Relaxed structures from a DFT study of these cases:
- an O vacancy with added F near the interface of amorphous HfO2 on amorphous SiO2
- an O vacancy near the interface of amorphous HfO2 on amorphous SiO2

They can include metastable forms and reference structures, such as a clean host or a free molecule. Learned potentials proposed many of the starting structures, and made any amorphous part.

A periodic cell (FHf40O150Si35, charge +3), relaxed in r2SCAN:
226
Lattice="11 0 0 0 11 0 0 0 24.3671" pbc="T T T"
O 6.947 3.449 0.08
Hf 8.065 7.329 0.132
Si 8.077 2.277 0.23
Hf 3.284 10.671 0.23
O 1.233 3.294 0.534
O 0.908 8.53 0.513
Hf 4.317 7.521 0.857
O 7.345 1.055 1.07
O 9.32 2.87 1.118
Hf 10.588 4.616 1.142
Hf 10.806 10.176 1.197
O 1.579 0.225 1.312
O 6.221 8.005 1.256
O 8.985 8.857 1.388
O 8.76 5.895 1.522
Hf 7.066 9.941 1.487
O 4.003 0.853 1.832
O 3.449 9.244 1.822
Hf 2.355 2.087 1.932
O 0.648 5.808 2.325
O 9.739 0.341 2.363
O 3.45 6.659 2.43
O 4.088 3.347 2.578
Hf 5.635 1.931 2.793
O 0.388 2.104 2.89
O 0.232 9.014 2.904
O 7.322 3.066 2.964
O 5.743 10.765 2.953
Hf 9.15 2.005 3.202
Hf 1.633 7.556 3.175
O 9.761 4.174 3.302
Hf 7.892 5.057 3.258
O 7.558 9.228 3.325
O 1.215 3.264 3.351
Hf 9.353 8.356 3.458
Hf 3.632 10.417 3.501
O 5.991 5.575 3.65
Hf 4.059 5.13 3.718
O 2.502 1.035 3.882
O 8.058 0.686 4.37
Hf 0.283 5.048 4.412
O 8.371 6.734 4.353
O 2.743 8.716 4.42
O 2.185 5.904 4.527
O 10.928 7.122 4.453
O 5.361 1.709 4.682
Hf 6.592 10.141 4.883
Hf 1.169 1.921 5.14
O 10.015 2.292 5.169
O 4.596 10.215 5.225
O 3.85 3.865 5.301
O 9.312 9.153 5.318
O 6.1 8.196 5.431
O 7.656 4.476 5.462
O 4.461 6.275 5.582
O 0.296 0.147 5.733
O 1.273 3.888 5.761
Hf 6.536 6.253 5.794
Hf 9.181 0.319 6.06
O 10.155 5.333 6.099
Hf 4.085 8.392 6.144
Hf 9.825 7.343 6.269
Hf 4.462 2.247 6.412
Hf 9.078 3.604 6.633
Hf 2.758 5.16 6.595
O 2.441 1.654 6.68
O 7.274 10.653 6.697
O 8.373 1.823 7.147
O 8.037 6.886 7.092
O 0.476 8.043 7.135
Hf 0.795 10.074 7.34
O 3.132 7.037 7.425
O 2.755 9.747 7.355
O 4.89 0.586 7.54
O 5.946 2.925 7.61
O 9.756 10.354 7.784
O 3.443 3.704 7.926
O 5.068 8.764 7.886
O 10.986 3.086 7.961
O 1.274 5.495 8.02
O 5.864 5.811 8.028
Hf 6.767 1.001 8.252
O 8.771 4.27 8.505
Hf 1.813 2.275 8.579
O 0.844 0.523 8.743
Hf 1.683 7.408 8.8
Hf 7.802 6.094 8.982
Hf 4.022 10.358 8.958
Hf 10.813 4.659 9.228
O 9.819 6.542 9.187
Hf 5.115 4.045 9.261
Hf 4.906 7.4 9.347
O 3.329 1.294 9.5
O 0.439 8.979 9.532
O 6.088 10.478 9.59
O 8.422 1.192 9.659
O 3.184 8.5 9.658
O 6.932 7.652 9.804
Hf 10.037 10.886 9.764
O 3.801 5.803 9.895
O 5.96 2.244 10.059
O 6.85 4.696 10.207
O 1.367 3.548 10.267
O 1.064 6.28 10.485
Hf 7.955 2.979 10.598
O 9.057 9.313 10.648
O 9.834 3.75 10.894
Hf 10.414 7.729 10.855
O 3.972 3.66 11.004
Hf 7.045 9.393 11.008
O 10.798 0.934 11.199
O 5.112 8.353 11.287
O 3.883 10.603 11.256
Hf 4.179 1.686 11.405
Hf 2.594 5.095 11.452
O 8.951 6.67 11.8
Hf 0.249 2.655 11.921
O 7.341 10.947 12.15
Si 4.167 9.324 12.206
O 2.352 1.909 12.34
O 7.829 2.503 12.46
O 0.346 7.924 12.544
O 5.412 1.595 12.914
O 7.264 8.239 12.949
Si 6.982 1.235 13.046
O 1.068 4.389 12.965
O 3.501 5.948 12.979
O 2.913 8.723 13.024
Si 8.383 7.058 13.24
O 5.216 9.764 13.401
O 0.325 1.979 13.811
Si 1.845 1.464 13.85
O 7.686 5.831 14.028
O 1.969 10.896 14.025
Si 0.052 7.639 14.096
Si 6.174 8.693 14.132
O 9.682 4.192 14.226
Si 4.344 6.064 14.345
O 9.437 7.76 14.26
Si 0.277 4.611 14.409
O 5.388 7.324 14.397
Si 2.287 9.38 14.384
O 7.425 0.957 14.574
O 5.08 4.625 14.563
O 0.457 6.189 14.649
O 2.792 2.207 14.909
O 0.931 8.699 14.925
Si 8.386 4.766 15.024
O 7.063 9.401 15.285
O 3.372 9.317 15.581
O 7.248 3.817 15.699
O 3.507 6.31 15.732
Si 7.653 10.879 15.725
O 0.692 3.951 15.832
Si 5.621 3.917 15.921
O 9.209 10.942 16.22
O 4.97 2.467 16.254
O 9.068 5.552 16.296
Si 3.419 2.027 16.384
O 3.134 0.546 16.931
O 0.307 1.484 16.864
O 6.831 0.303 17.043
Si 0.925 2.989 17.09
Si 3.365 9.967 17.056
O 5.118 4.831 17.185
Si 4.277 6.232 17.162
Si 10.03 0.643 17.419
O 2.514 2.958 17.374
O 5.456 7.334 17.367
Si 9.011 5.912 17.82
O 4.78 9.808 17.753
O 2.356 9.135 18.012
Si 6.179 10.397 18.186
O 9.18 1.781 18.292
O 3.207 6.558 18.331
O 7.738 6.614 18.358
O 0.165 3.534 18.466
O 10.345 6.469 18.453
O 7.059 9.077 18.545
Si 6.478 7.57 18.588
O 10.395 10.546 18.55
O 8.809 4.357 18.68
F 7.431 4.015 18.838
Si 2.642 7.915 19.045
Si 9.812 2.99 19.123
O 6.017 0.299 19.496
O 1.276 7.537 19.761
Si 10.739 7.184 19.87
O 5.895 7.132 20.03
Si 9.925 10.152 20.054
O 3.65 8.411 20.23
O 9.898 8.538 20.151
O 8.466 10.729 20.429
Si 7.061 0.476 20.691
O 9.702 2.931 20.718
O 7.278 2.057 20.869
O 10.453 6.113 21.059
Si 4.719 7.533 21.071
O 10.975 10.836 21.092
O 3.946 6.232 21.645
Si 8.401 2.824 21.717
O 6.355 10.916 22.021
O 7.841 4.281 22.113
O 5.426 8.419 22.255
O 1.042 7.44 22.531
Si 0.437 0.258 22.574
O 0.98 1.805 22.59
Si 10.666 6.522 22.622
O 2.594 4.048 22.693
O 5.205 4.185 22.656
Si 3.866 5.092 22.809
Si 6.131 9.678 22.988
O 1.738 10.217 22.952
O 8.664 1.996 23.094
O 9.438 7.409 23.137
Si 6.67 4.518 23.232
Si 1.95 2.78 23.473
Si 1.65 8.574 23.469
O 10.772 5.291 23.677
O 6.781 6.029 23.744
O 10.401 10.901 23.734
O 3.244 8.561 23.774
O 7.478 9.259 23.777
O 3.053 1.772 24.144
O 3.882 5.865 24.224
O 5.274 10.248 24.282

A periodic cell (FHf40O150Si35, net moment 1 μB), relaxed in r2SCAN:
226
Lattice="11 0 0 0 11 0 0 0 24.3671" pbc="T T T"
O 7.002 3.699 0.088
Si 7.959 2.38 0.194
Hf 8.026 7.36 0.151
Hf 3.292 10.757 0.212
O 0.77 8.73 0.546
O 1.191 3.265 0.561
O 6.986 1.262 0.929
Hf 4.325 7.609 0.891
O 9.283 2.81 1.076
Hf 10.586 4.623 1.132
O 6.239 8.016 1.237
O 1.621 0.263 1.261
O 9.025 8.724 1.397
Hf 10.797 10.396 1.368
O 8.716 5.832 1.484
Hf 7.243 10.084 1.476
O 3.971 0.888 1.859
O 3.41 9.272 1.871
O 8.991 0.154 1.968
Hf 2.214 2.095 2.062
O 0.655 5.865 2.268
O 4.161 3.38 2.51
O 3.45 6.708 2.466
Hf 5.643 1.956 2.683
O 0.157 1.401 2.9
O 5.821 10.789 2.92
O 7.366 3.015 2.974
O 0.198 9.132 2.989
Hf 9.236 1.887 3.1
O 9.819 4.123 3.22
Hf 7.904 4.969 3.206
Hf 1.635 7.635 3.205
O 7.542 9.146 3.304
O 1.523 3.457 3.408
Hf 9.333 8.282 3.408
Hf 3.716 10.453 3.492
O 5.985 5.504 3.626
Hf 4.016 5.088 3.662
O 2.538 1.003 3.914
Hf 0.395 4.984 4.32
O 8.349 6.665 4.325
O 8.178 0.597 4.36
O 10.925 7.098 4.393
O 2.749 8.757 4.463
O 5.361 1.685 4.622
O 2.2 5.979 4.578
Hf 6.668 10.111 4.846
Hf 1.125 1.975 4.995
O 10.007 2.322 5.166
O 4.677 10.178 5.214
O 3.89 3.885 5.309
O 9.293 9.091 5.306
O 7.654 4.423 5.44
O 6.157 8.177 5.441
O 4.491 6.289 5.566
O 0.297 0.156 5.682
Hf 6.558 6.226 5.696
O 1.284 3.876 5.82
O 10.192 5.295 6.021
Hf 9.213 0.334 6.068
Hf 4.131 8.366 6.121
Hf 9.852 7.3 6.212
Hf 4.465 2.204 6.329
O 2.441 1.646 6.609
Hf 9.096 3.617 6.57
Hf 2.769 5.155 6.574
O 7.308 10.647 6.691
O 8.07 6.799 7.056
O 0.486 8.029 7.12
O 8.396 1.827 7.151
Hf 0.837 10.071 7.232
O 2.788 9.708 7.34
O 4.901 0.564 7.521
O 3.184 7.015 7.455
O 5.939 2.892 7.572
O 9.812 10.309 7.759
O 3.444 3.695 7.93
O 5.101 8.749 7.879
O 0.023 3.049 8.012
O 1.276 5.509 8.022
O 5.86 5.775 8.054
Hf 6.782 0.983 8.218
Hf 1.848 2.252 8.495
O 8.819 4.251 8.48
O 0.905 0.467 8.677
Hf 1.702 7.411 8.79
Hf 7.819 6.044 8.944
Hf 4.037 10.336 8.931
Hf 5.143 4.011 9.217
Hf 10.849 4.638 9.23
O 9.821 6.506 9.243
Hf 4.933 7.373 9.321
O 3.344 1.266 9.487
O 8.45 1.124 9.643
O 0.455 8.953 9.563
O 6.107 10.454 9.58
O 3.214 8.486 9.661
Hf 10.11 10.826 9.72
O 6.965 7.614 9.794
O 3.834 5.791 9.93
O 5.992 2.207 10.029
O 6.895 4.637 10.186
O 1.418 3.56 10.274
O 1.113 6.282 10.5
Hf 7.995 2.917 10.571
O 9.091 9.294 10.653
O 9.854 3.728 10.895
Hf 10.445 7.694 10.871
O 4.018 3.626 10.974
Hf 7.078 9.373 10.977
O 10.859 0.948 11.112
O 5.155 8.331 11.284
O 3.9 10.573 11.258
Hf 4.208 1.655 11.371
Hf 2.654 5.054 11.451
Hf 0.292 2.649 11.893
O 8.991 6.688 11.88
Si 4.194 9.29 12.193
O 7.322 10.9 12.168
O 2.391 1.919 12.314
O 7.858 2.439 12.436
O 0.382 7.928 12.56
O 5.425 1.579 12.899
O 1.085 4.386 12.981
O 3.674 5.754 13.032
O 7.263 8.25 12.975
O 2.95 8.643 13.004
Si 6.988 1.203 13.055
Si 8.425 7.129 13.3
O 5.197 9.732 13.426
Si 1.877 1.442 13.814
O 0.34 1.896 13.753
O 2.092 10.873 13.941
O 7.748 5.937 14.141
Si 0.074 7.673 14.111
O 9.686 4.216 14.184
Si 6.172 8.684 14.162
O 9.473 7.878 14.288
Si 0.279 4.623 14.414
Si 4.417 6.011 14.433
Si 2.346 9.356 14.351
O 5.41 7.3 14.461
O 7.412 0.921 14.59
O 0.427 6.207 14.659
O 2.774 2.228 14.878
O 5.177 4.61 14.948
O 0.978 8.725 14.919
Si 8.416 4.774 15.04
O 7.047 9.389 15.32
O 7.124 3.796 15.364
O 3.406 9.268 15.565
O 3.43 6.239 15.711
O 0.681 3.936 15.816
Si 7.643 10.866 15.771
O 4.883 2.381 16.338
O 9.188 10.941 16.269
Si 3.332 2.006 16.378
O 9.044 5.284 16.435
Si 5.723 3.777 16.451
O 2.96 0.506 16.827
O 0.248 1.492 16.844
Si 3.304 9.96 17.025
O 6.82 0.275 17.089
Si 0.853 2.993 17.119
Si 4.045 6.186 17.234
O 2.447 2.93 17.375
O 4.816 4.791 17.407
Si 9.967 0.712 17.474
O 5.151 7.357 17.461
F 6.748 3.39 17.63
O 4.7 9.906 17.748
Si 8.848 5.722 17.981
O 2.288 9.133 17.964
O 7.474 6.507 18.077
Si 6.123 10.384 18.219
O 9.123 1.875 18.258
O 2.882 6.523 18.303
O 0.136 3.522 18.48
O 10.062 6.667 18.467
O 6.931 9.012 18.541
Si 6.337 7.502 18.555
O 10.336 10.627 18.625
O 8.755 4.444 18.941
Si 2.487 7.929 19.035
Si 9.678 3.148 19.111
O 5.929 0.272 19.532
O 1.095 7.71 19.758
Si 10.564 7.286 19.872
O 5.843 7.092 20.047
Si 9.836 10.241 20.122
O 3.579 8.365 20.168
O 9.748 8.635 20.251
O 8.373 10.828 20.443
Si 6.966 0.557 20.713
O 9.663 2.843 20.718
O 7.152 2.143 20.832
O 10.416 6.194 21.07
Si 4.669 7.556 21.064
O 10.871 10.894 21.186
Si 8.335 2.869 21.654
O 3.888 6.289 21.697
O 7.816 4.348 22.041
O 6.297 0.001 22.067
O 5.37 8.514 22.199
Si 0.403 0.338 22.635
O 0.972 1.874 22.59
Si 10.633 6.576 22.637
O 1.005 7.502 22.609
O 5.187 4.242 22.654
O 2.576 4.115 22.773
Si 3.855 5.15 22.865
O 1.706 10.286 22.945
Si 6.107 9.722 23
O 8.508 2.046 23.059
O 9.4 7.445 23.148
Si 6.668 4.644 23.158
Si 1.956 2.803 23.503
Si 1.564 8.677 23.534
O 6.739 6.177 23.578
O 10.756 5.324 23.671
O 3.161 8.613 23.838
O 7.48 9.328 23.77
O 10.423 0.046 23.856
O 3.087 1.792 24.086
O 3.911 5.926 24.275
O 5.242 10.222 24.301

A periodic cell (FHf40O150Si35, net moment 1 μB), relaxed in r2SCAN:
226
Lattice="11 0 0 0 11 0 0 0 24.3671" pbc="T T T"
O 6.964 3.693 0.123
Si 7.935 2.379 0.203
Hf 7.987 7.353 0.184
Hf 3.263 10.748 0.197
O 1.165 3.25 0.565
O 0.74 8.725 0.568
O 6.963 1.249 0.918
Hf 4.302 7.606 0.881
O 9.261 2.801 1.081
Hf 10.562 4.611 1.135
O 1.608 0.251 1.26
O 6.212 8.035 1.265
O 8.992 8.714 1.414
Hf 10.778 10.405 1.403
O 8.697 5.818 1.491
Hf 7.219 10.077 1.483
O 3.953 0.88 1.848
O 3.388 9.259 1.861
O 8.958 0.149 1.983
Hf 2.193 2.078 2.063
O 0.646 5.843 2.267
O 4.143 3.372 2.513
O 3.445 6.701 2.462
Hf 5.624 1.947 2.679
O 0.132 1.354 2.883
O 5.8 10.781 2.916
O 7.351 2.998 2.977
O 0.179 9.12 3.004
Hf 9.222 1.875 3.112
O 9.809 4.107 3.224
Hf 7.894 4.952 3.217
Hf 1.619 7.619 3.2
O 7.533 9.156 3.329
O 1.492 3.42 3.416
Hf 9.314 8.274 3.426
Hf 3.701 10.436 3.483
O 5.982 5.498 3.625
Hf 4.017 5.085 3.66
O 2.524 0.986 3.911
Hf 0.394 4.96 4.325
O 8.339 6.654 4.33
O 8.171 0.593 4.378
O 10.918 7.075 4.393
O 2.74 8.738 4.455
O 5.363 1.666 4.621
O 2.198 5.959 4.572
Hf 6.646 10.121 4.857
Hf 1.133 1.956 5.017
O 10.016 2.31 5.169
O 4.654 10.173 5.212
O 3.901 3.87 5.305
O 9.308 9.075 5.326
O 7.652 4.411 5.444
O 6.148 8.174 5.44
O 4.489 6.279 5.559
O 0.305 0.14 5.704
Hf 6.56 6.224 5.705
O 1.296 3.863 5.826
O 10.196 5.271 6.028
Hf 9.221 0.306 6.074
Hf 4.125 8.355 6.115
Hf 9.871 7.281 6.222
Hf 4.477 2.192 6.333
O 2.455 1.634 6.617
Hf 9.092 3.598 6.572
Hf 2.784 5.139 6.572
O 7.312 10.627 6.699
O 8.08 6.794 7.053
O 0.51 8.008 7.114
O 8.409 1.805 7.154
Hf 0.84 10.05 7.259
O 2.793 9.693 7.352
O 4.915 0.554 7.528
O 3.207 6.997 7.461
O 5.962 2.874 7.569
O 9.815 10.309 7.781
O 3.468 3.676 7.927
O 5.111 8.739 7.866
O 0.046 3.032 8.021
O 1.302 5.494 8.024
O 5.892 5.758 8.029
Hf 6.798 0.968 8.227
Hf 1.869 2.24 8.512
O 8.837 4.228 8.486
O 0.919 0.461 8.691
Hf 1.724 7.398 8.794
Hf 7.845 6.027 8.936
Hf 4.056 10.318 8.934
Hf 5.173 3.997 9.208
Hf 10.877 4.627 9.226
O 9.852 6.501 9.192
Hf 4.955 7.362 9.306
O 3.361 1.237 9.501
O 0.477 8.951 9.536
O 8.479 1.136 9.646
O 6.126 10.422 9.572
O 3.239 8.469 9.667
Hf 10.127 10.847 9.734
O 6.977 7.592 9.779
O 3.887 5.769 9.906
O 6.026 2.189 10.03
O 6.917 4.625 10.183
O 1.447 3.557 10.274
O 1.139 6.285 10.508
Hf 8.025 2.914 10.582
O 9.103 9.295 10.633
Hf 10.445 7.697 10.834
O 9.88 3.742 10.907
O 4.059 3.605 10.961
Hf 7.087 9.331 10.974
O 10.892 0.986 11.116
O 5.169 8.299 11.3
O 3.942 10.551 11.29
Hf 4.241 1.634 11.374
Hf 2.731 5.048 11.456
O 8.99 6.664 11.816
Hf 0.323 2.678 11.909
O 7.31 10.885 12.107
Si 4.224 9.263 12.226
O 2.445 1.936 12.33
O 7.912 2.396 12.448
O 0.341 8.027 12.519
O 5.455 1.581 12.906
Si 7.008 1.165 13.038
O 1.301 4.38 12.967
O 3.757 5.714 13.044
O 7.299 8.183 13.001
O 2.961 8.644 13.044
Si 8.429 7.008 13.269
O 5.237 9.668 13.466
Si 1.929 1.477 13.825
O 0.386 1.907 13.759
O 9.948 4.49 13.967
O 2.224 10.922 13.961
O 7.746 5.772 14.058
Si 0.113 7.716 14.072
Si 6.202 8.597 14.19
O 9.507 7.667 14.299
Si 0.511 4.754 14.362
Si 2.349 9.39 14.371
O 7.407 0.752 14.535
Si 4.429 5.949 14.49
O 5.437 7.231 14.515
O 0.747 6.326 14.582
O 2.767 2.282 14.937
Si 8.651 4.729 14.92
O 0.902 8.871 14.865
O 5.207 4.603 15.038
O 7.979 3.25 15.112
O 7.059 9.274 15.378
O 3.337 9.245 15.645
O 3.371 6.273 15.701
O 0.7 4.031 15.794
Si 7.575 10.787 15.782
O 9.062 5.353 16.355
O 9.085 10.894 16.358
Si 3.162 1.995 16.476
Si 5.282 3.908 16.504
O 4.713 2.405 16.603
O 2.766 0.491 16.835
O 0.064 1.589 16.8
O 6.643 0.257 17.006
F 6.782 3.83 16.979
Si 0.7 3.068 17.098
Si 3.17 9.968 17.083
Si 3.849 6.278 17.256
Si 9.848 0.761 17.496
O 2.266 2.912 17.457
O 5.002 7.393 17.493
O 4.5 4.83 17.573
Si 8.75 5.773 17.891
O 7.392 6.604 17.941
O 4.531 9.984 17.875
O 2.133 9.191 18.032
Si 6.002 10.434 18.218
O 8.96 1.906 18.264
O 2.665 6.61 18.286
O 10.937 3.631 18.413
O 9.96 6.672 18.48
Si 6.244 7.537 18.525
O 6.803 9.06 18.543
O 10.3 10.726 18.666
O 8.536 4.483 18.835
Si 9.497 3.22 19.065
Si 2.342 7.986 19.094
O 5.9 0.378 19.499
O 0.961 7.777 19.833
Si 10.433 7.314 19.884
O 5.785 7.092 20.019
Si 9.766 10.278 20.134
O 3.492 8.349 20.193
O 9.604 8.671 20.214
O 8.321 10.904 20.451
Si 6.902 0.603 20.72
O 9.543 2.947 20.675
O 7.056 2.19 20.886
O 10.308 6.218 21.08
Si 4.615 7.542 21.056
O 10.807 10.866 21.224
Si 8.26 2.924 21.671
O 3.855 6.26 21.683
O 6.229 10.977 22.039
O 7.743 4.396 22.082
O 5.332 8.489 22.189
O 0.917 1.862 22.595
Si 10.575 6.57 22.648
O 0.951 7.487 22.629
Si 0.352 0.326 22.662
O 5.129 4.229 22.703
O 2.52 4.102 22.76
Si 3.793 5.141 22.871
Si 6.072 9.703 22.989
O 1.656 10.274 22.956
O 8.484 2.083 23.056
Si 6.599 4.653 23.215
O 9.346 7.437 23.172
Si 1.914 2.788 23.499
Si 1.52 8.664 23.549
O 10.707 5.305 23.665
O 6.646 6.181 23.658
O 3.122 8.604 23.831
O 7.444 9.317 23.764
O 10.382 0.048 23.892
O 3.054 1.776 24.063
O 3.823 5.931 24.27
O 5.206 10.202 24.288

A periodic cell (FHf40O150Si35, charge +1, net moment 2 μB), relaxed in r2SCAN:
226
Lattice="11 0 0 0 11 0 0 0 24.3671" pbc="T T T"
O 6.953 3.677 0.129
Si 7.932 2.368 0.194
Hf 7.963 7.353 0.162
Hf 3.224 10.734 0.214
O 0.708 8.683 0.52
O 1.145 3.257 0.616
O 6.97 1.233 0.922
Hf 4.282 7.594 0.892
O 9.256 2.796 1.08
Hf 10.522 4.623 1.112
O 1.551 0.244 1.278
O 6.189 8.036 1.273
Hf 10.748 10.326 1.332
O 8.984 8.705 1.407
O 8.679 5.805 1.473
Hf 7.214 10.073 1.481
O 3.918 0.86 1.873
O 3.337 9.238 1.883
O 8.985 0.138 1.988
Hf 2.171 2.064 2.094
O 0.617 5.824 2.297
O 4.116 3.355 2.513
O 3.417 6.687 2.484
Hf 5.612 1.941 2.668
O 5.793 10.781 2.919
O 0.163 1.452 2.958
O 7.344 2.978 2.979
O 0.18 9.101 2.986
Hf 9.219 1.869 3.109
O 9.791 4.1 3.224
Hf 7.863 4.941 3.194
Hf 1.629 7.632 3.233
O 7.532 9.16 3.325
Hf 9.306 8.27 3.428
Hf 3.701 10.422 3.492
O 1.56 3.44 3.563
O 5.95 5.473 3.623
Hf 3.984 5.062 3.66
O 2.503 0.943 3.928
Hf 0.346 4.986 4.298
O 8.321 6.642 4.295
O 8.174 0.587 4.384
O 10.913 7.089 4.41
O 2.745 8.733 4.49
O 5.344 1.685 4.612
O 2.177 5.945 4.623
Hf 6.652 10.125 4.856
Hf 1.092 1.868 5.024
O 10.006 2.301 5.189
O 4.66 10.188 5.228
O 3.865 3.883 5.33
O 9.287 9.057 5.336
O 7.639 4.412 5.427
O 6.153 8.182 5.446
O 4.486 6.299 5.569
O 0.285 0.088 5.711
Hf 6.566 6.226 5.694
O 1.286 3.838 5.868
O 10.204 5.266 6.011
Hf 9.203 0.297 6.098
Hf 4.149 8.383 6.14
Hf 9.889 7.295 6.242
Hf 4.475 2.191 6.334
O 2.456 1.625 6.615
Hf 9.072 3.601 6.559
Hf 2.852 5.21 6.605
O 7.3 10.642 6.704
O 8.09 6.78 7.036
O 0.532 8.028 7.115
O 8.42 1.811 7.179
Hf 0.833 10.064 7.314
O 2.786 9.696 7.4
O 4.912 0.571 7.545
O 3.281 7.016 7.523
O 5.965 2.887 7.565
O 0.125 3.145 7.821
O 9.799 10.298 7.802
O 3.476 3.693 7.932
O 5.132 8.773 7.884
O 1.321 5.546 7.977
O 5.906 5.764 8.025
Hf 6.794 0.986 8.244
Hf 1.908 2.253 8.521
O 8.881 4.244 8.475
O 0.852 0.546 8.692
Hf 1.746 7.435 8.804
Hf 7.854 6.039 8.932
Hf 4.082 10.322 8.965
Hf 5.186 4.005 9.217
Hf 10.896 4.675 9.195
O 9.872 6.531 9.152
Hf 4.969 7.369 9.308
O 3.356 1.239 9.505
O 0.497 8.985 9.53
O 6.145 10.443 9.589
O 8.482 1.163 9.657
O 3.256 8.478 9.697
O 6.997 7.61 9.763
Hf 10.102 10.875 9.76
O 3.915 5.773 9.92
O 6.029 2.205 10.033
O 1.43 3.55 10.22
O 6.935 4.637 10.176
O 1.136 6.277 10.466
Hf 8.033 2.93 10.605
O 9.111 9.304 10.646
Hf 10.445 7.712 10.823
O 9.897 3.757 10.865
O 4.05 3.606 10.958
Hf 7.094 9.337 10.998
O 10.876 0.992 11.148
O 5.186 8.303 11.294
O 3.962 10.558 11.289
Hf 4.241 1.639 11.393
Hf 2.754 5.061 11.471
O 8.986 6.669 11.777
Hf 0.325 2.695 11.909
O 7.334 10.902 12.112
Si 4.236 9.263 12.225
O 2.438 1.948 12.32
O 7.926 2.409 12.464
O 0.364 7.986 12.497
O 5.467 1.595 12.902
O 1.314 4.393 12.952
O 3.78 5.72 13.043
O 7.308 8.181 12.994
O 2.967 8.649 13.027
Si 7.02 1.174 13.052
Si 8.434 6.996 13.242
O 5.255 9.665 13.457
Si 1.926 1.483 13.824
O 0.387 1.932 13.756
O 2.218 10.927 13.931
O 9.966 4.496 13.951
O 7.753 5.753 14.018
Si 0.125 7.702 14.057
Si 6.217 8.597 14.195
O 9.518 7.648 14.266
Si 0.526 4.755 14.363
Si 2.347 9.397 14.354
Si 4.449 5.946 14.497
O 5.454 7.231 14.519
O 7.385 0.758 14.551
O 0.768 6.325 14.584
O 0.896 8.878 14.834
O 2.777 2.278 14.928
Si 8.662 4.727 14.902
O 5.225 4.597 15.032
O 8.006 3.243 15.1
O 7.077 9.276 15.376
O 3.335 9.245 15.621
O 3.384 6.263 15.7
O 0.711 4.029 15.79
Si 7.596 10.787 15.79
O 9.056 5.365 16.334
O 9.119 10.904 16.323
Si 3.174 1.987 16.47
Si 5.298 3.895 16.498
O 4.728 2.391 16.587
O 2.767 0.484 16.823
O 0.087 1.589 16.796
O 6.699 0.245 17.042
F 6.799 3.809 16.966
Si 0.718 3.068 17.099
Si 3.181 9.961 17.066
Si 3.849 6.259 17.259
O 2.285 2.913 17.449
Si 9.865 0.761 17.481
O 4.986 7.387 17.512
O 4.515 4.816 17.567
O 4.556 9.984 17.83
Si 8.741 5.772 17.876
O 7.369 6.579 17.934
O 2.155 9.174 18.017
Si 6.016 10.416 18.227
O 8.979 1.904 18.253
O 2.655 6.582 18.282
O 10.954 3.631 18.413
O 9.94 6.688 18.46
Si 6.234 7.516 18.538
O 6.799 9.036 18.565
O 10.295 10.714 18.647
O 8.548 4.479 18.819
Si 9.51 3.219 19.056
Si 2.341 7.966 19.079
O 5.887 0.35 19.515
O 0.952 7.773 19.81
Si 10.423 7.319 19.865
O 5.779 7.067 20.034
Si 9.767 10.282 20.12
O 3.484 8.326 20.189
O 9.606 8.676 20.22
O 8.325 10.909 20.455
Si 6.9 0.596 20.722
O 9.539 2.949 20.669
O 7.048 2.185 20.881
O 10.288 6.217 21.059
Si 4.605 7.528 21.06
O 10.824 10.882 21.194
Si 8.254 2.92 21.66
O 3.844 6.255 21.709
O 7.731 4.388 22.087
O 6.233 10.982 22.053
O 5.315 8.489 22.193
Si 0.343 0.324 22.642
O 0.9 1.865 22.633
Si 10.565 6.566 22.622
O 0.947 7.477 22.588
O 5.111 4.213 22.718
O 2.502 4.099 22.8
Si 3.782 5.132 22.889
Si 6.043 9.707 22.991
O 1.65 10.271 22.956
O 8.482 2.081 23.051
Si 6.586 4.636 23.216
O 9.34 7.428 23.17
Si 1.891 2.791 23.54
Si 1.514 8.646 23.513
O 10.705 5.305 23.65
O 6.63 6.165 23.663
O 10.352 0.014 23.85
O 3.106 8.593 23.84
O 7.414 9.315 23.776
O 3.019 1.776 24.124
O 3.819 5.918 24.295
O 5.169 10.209 24.289
